Relaxed surfaces of Pd2OCl2 (I41/amd)

Miller indices refer to the conventional cell with roughly a = 6.3 Å, c = 9.9 Å. A slab's termination, or an adsorbate's site, needn't be the most stable one. Unless it was free, the lattice is the bulk crystal's, which may come from another functional.

A (110) slab (12 Cl, 6 O and 12 Pd atoms), relaxed in r2SCAN+rVV10:
30
Lattice="6.6292 0 0 -0.5819 6.6036 0 0 0 27.7113" pbc="T T F"
Cl 1.534 6.164 8.167
Cl 4.217 3.131 8.264
O 0.217 1.602 8.371
Pd 2.117 1.991 8.468
Pd 6.281 3.125 9.416
Pd -0.482 6.55 9.368
Cl 4.677 0.404 10.453
O 6.051 4.864 10.468
Cl 1.701 3.012 10.697
Pd 1.069 5.026 11.625
Pd 4.412 5.005 11.591
Cl 4.872 3.023 12.743
O 2.744 5.096 12.729
Cl 1.099 0.415 12.756
Pd 3.162 0.142 13.84
Pd 2.871 3.443 13.871
O 3.035 1.794 14.982
Cl 0.808 3.717 14.955
Cl 4.581 6.324 14.968
Pd 1.36 1.724 16.086
Pd 4.703 1.704 16.12
Cl 1.41 6.314 17.014
O 6.342 1.562 17.243
Cl 4.386 3.706 17.259
Pd -0.191 3.249 18.343
Pd 5.99 6.426 18.295
Pd 1.826 5.293 19.243
O -0.074 4.904 19.34
Cl 3.926 6.433 19.447
Cl 1.825 2.863 19.544

A (110) slab (12 Cl, 6 O and 12 Pd atoms), relaxed in r2SCAN+rVV10 with the first 10 atoms held:
30
Lattice="6.6292 0 0 -0.5819 6.6036 0 0 0 26.592" pbc="T T F"
Pd 1.221 4.953 11.617
Pd 4.535 4.953 11.617
Cl 1.286 0.34 12.736
Cl 5.052 2.962 12.736
O 2.878 4.953 12.736
Pd 3.315 0 13.856
Pd 3.024 3.302 13.856
O 3.169 1.651 14.975
Cl 0.995 3.642 14.975
Cl 4.761 6.264 14.975
Cl 4.427 3.815 7.979
Cl 1.33 6.091 7.979
Pd 4.377 1.503 8.295
O -0.145 1.651 8.324
Pd 1.961 1.798 8.295
Pd 0.022 0.008 9.391
Pd 6.317 3.294 9.391
Cl 4.56 0.353 10.529
Cl 1.778 2.949 10.529
O -0.436 4.953 10.494
Pd 1.5 1.643 16.105
Pd 4.838 1.659 16.105
Cl 4.353 3.678 17.132
Cl 1.404 6.227 17.132
O -0.145 1.651 17.246
Pd -0.237 3.394 18.327
Pd 5.993 6.512 18.327
Cl 4.605 0.502 19.239
Cl 1.733 2.8 19.239
O -0.436 4.953 19.304

A (101) slab (12 Cl, 6 O and 12 Pd atoms), relaxed in r2SCAN+rVV10 with the first 10 atoms held:
30
Lattice="6.3316 0 0 -3.1658 5.8244 0 0 0 28.8952" pbc="T T F"
Cl 1.583 0.059 12.455
Pd -1.583 3.574 12.846
Cl 4.749 1.266 13.236
Cl 1.583 3.318 14.565
O -1.583 3.74 14.838
Pd 4.749 1.854 15.503
Pd 0 4.766 15.503
Pd 3.166 4.766 15.503
O 1.583 5.792 16.167
Cl 1.583 0.39 16.441
Cl 1.583 3.343 7.111
Pd 1.583 1.16 7.56
Cl -1.583 4.673 7.947
Cl 4.749 0.996 9.128
O 1.583 1.364 9.525
Pd -0.005 2.406 10.153
Pd 3.171 2.406 10.153
Pd -1.583 5.298 10.188
O -1.583 3.415 10.846
Cl 1.583 3.815 11.152
Cl 4.749 2.424 17.779
Pd 4.749 0.114 18.167
Cl 1.583 3.62 18.483
Cl -1.583 5.647 19.838
O 4.749 0.246 20.168
Pd 0.025 1.29 20.798
Pd 3.141 1.29 20.798
Pd 1.583 4.127 20.761
O 1.583 2.316 21.427
Cl 4.749 2.659 21.84

A (001) slab (12 Cl, 6 O and 12 Pd atoms), relaxed in r2SCAN+rVV10 with the first 13 atoms held:
30
Lattice="6.3316 0 0 0 6.3316 0 0 0 29.953" pbc="T T F"
Cl 3.166 4.749 12.029
O 3.166 1.583 12.532
Cl 0 1.583 13.035
Pd 3.166 0 13.754
Pd 3.166 3.166 13.754
Cl 0 4.749 14.473
O 3.166 4.749 14.976
Cl 3.166 1.583 15.48
Pd 1.583 4.749 16.199
Pd 4.749 4.749 16.199
Cl 0 1.583 16.918
O 0 4.749 17.421
Cl 3.166 4.749 17.924
Cl 0 1.583 7.126
Pd 0 3.195 8.874
Pd 0 6.302 8.874
Cl 3.166 1.583 9.565
O 0 1.583 10.106
Cl 0 4.749 10.51
Pd 1.582 1.583 11.31
Pd 4.749 1.583 11.31
Pd 0 0.006 18.647
Pd 0 3.16 18.647
Cl 3.166 1.583 19.243
O 0 1.583 19.884
Cl 0 4.749 20.374
Pd 1.65 1.583 21.058
Pd 4.682 1.583 21.058
O 3.166 1.583 22.166
Cl 0 1.583 22.747

A (112) slab (16 Cl, 8 O and 16 Pd atoms), relaxed in r2SCAN+rVV10 with the first 20 atoms held:
40
Lattice="6.6292 0 0 0 8.9542 0 0 0 26.176" pbc="T T F"
O 4.042 5.596 10.442
Pd 2.385 6.716 10.442
Pd 5.699 6.716 10.442
O 0.727 7.835 10.442
Cl 5.474 1.119 11.753
Cl 2.159 3.358 11.753
Pd 0.873 0 12.093
Pd 4.187 4.477 12.093
Cl 6.216 5.596 12.432
Cl 2.901 7.835 12.432
O 1.018 1.119 13.744
Pd 2.676 2.239 13.744
Pd 5.99 2.239 13.744
O 4.333 3.358 13.744
Cl 2.45 5.596 15.055
Cl 5.765 7.835 15.055
Pd 1.164 0 15.394
Pd 4.478 4.477 15.394
Cl 3.192 1.119 15.734
Cl 6.507 3.358 15.734
O 0.466 1.201 7.239
O 3.78 3.277 7.239
Pd 5.45 2.213 7.341
Pd 2.135 2.264 7.341
Cl 1.955 5.66 8.367
Cl 5.27 7.771 8.367
Pd 0.604 0.032 8.803
Pd 3.919 4.445 8.803
Cl 2.703 1.028 9.235
Cl 6.017 3.449 9.235
O 4.604 5.519 17.102
Pd 2.958 6.744 17.075
Pd 6.273 6.687 17.075
O 1.289 7.912 17.102
Pd 1.932 0.744 18.224
Pd 5.247 3.733 18.224
Cl 6.439 1.791 18.83
Cl 3.125 2.686 18.83
Cl 0.331 5.248 18.773
Cl 3.646 8.183 18.773
